Relaxed surfaces of Sc2SbS (R-3m)

Miller indices refer to the conventional cell with roughly a = 3.9 Å, c = 19.3 Å. A slab's termination, or an adsorbate's site, needn't be the most stable one. Unless it was free, the lattice is the bulk crystal's, which may come from another functional.

A (10-14) slab (3 S, 3 Sb and 6 Sc atoms), relaxed in RPBE:
12
Lattice="3.9198 0 0 0 8.0161 0 0 0 20.7339" pbc="T T F"
Sb 1.96 2.197 7.226
Sc 0 4.361 7.631
S 1.96 6.254 7.612
Sc 0 0.101 7.84
S 0 0.175 10.367
Sc 1.96 1.977 10.359
Sb 0 4.183 10.367
Sc 1.96 6.388 10.375
Sc 0 0.248 12.894
S 1.96 2.111 13.122
Sc 0 4.004 13.103
Sb 1.96 6.168 13.508

A (10-14) slab with N added as an adsorbate (1 N, 6 S, 6 Sb and 12 Sc atoms), relaxed in RPBE with the first 14 atoms held:
25
Lattice="7.8396 0 0 0 8.0161 0 0 0 20.7339" pbc="T T F"
Sb 1.96 2.197 5.976
Sb 5.88 2.197 5.976
Sc 0 4.361 6.381
Sc 3.92 4.361 6.381
S 1.96 6.254 6.362
S 5.88 6.254 6.362
Sc 0 0.101 6.59
Sc 3.92 0.101 6.59
S 0 0.175 9.117
S 3.92 0.175 9.117
Sb 0 4.183 9.117
Sb 3.92 4.183 9.117
Sc 1.96 6.388 9.125
Sc 5.88 6.388 9.125
Sc 1.96 1.99 9.086
Sc 5.88 1.998 9.069
Sc 0.203 0.274 11.623
Sc 3.716 0.274 11.623
S 5.88 1.87 11.695
S 1.96 2.16 11.875
Sc 4.169 4.049 11.979
Sc 7.59 4.049 11.979
Sb 1.96 6.082 12.264
Sb 5.879 6.621 12.432
N 5.88 4.57 12.862

A (10-14) slab (6 S, 6 Sb and 12 Sc atoms), relaxed in RPBE with the first 14 atoms held:
24
Lattice="7.8396 0 0 0 8.0161 0 0 0 20.7339" pbc="T T F"
Sb 1.96 2.197 5.976
Sb 5.88 2.197 5.976
Sc 0 4.361 6.381
Sc 3.92 4.361 6.381
S 1.96 6.254 6.362
S 5.88 6.254 6.362
Sc 0 0.101 6.59
Sc 3.92 0.101 6.59
S 0 0.175 9.117
S 3.92 0.175 9.117
Sb 0 4.183 9.117
Sb 3.92 4.183 9.117
Sc 1.96 6.388 9.125
Sc 5.88 6.388 9.125
Sc 1.96 1.981 9.114
Sc 5.88 1.98 9.112
Sc 0 0.25 11.646
Sc 3.92 0.25 11.646
S 1.96 2.117 11.874
S 5.88 2.113 11.876
Sc 3.921 4.006 11.856
Sc 7.838 4.006 11.856
Sb 1.96 6.169 12.259
Sb 5.879 6.171 12.261
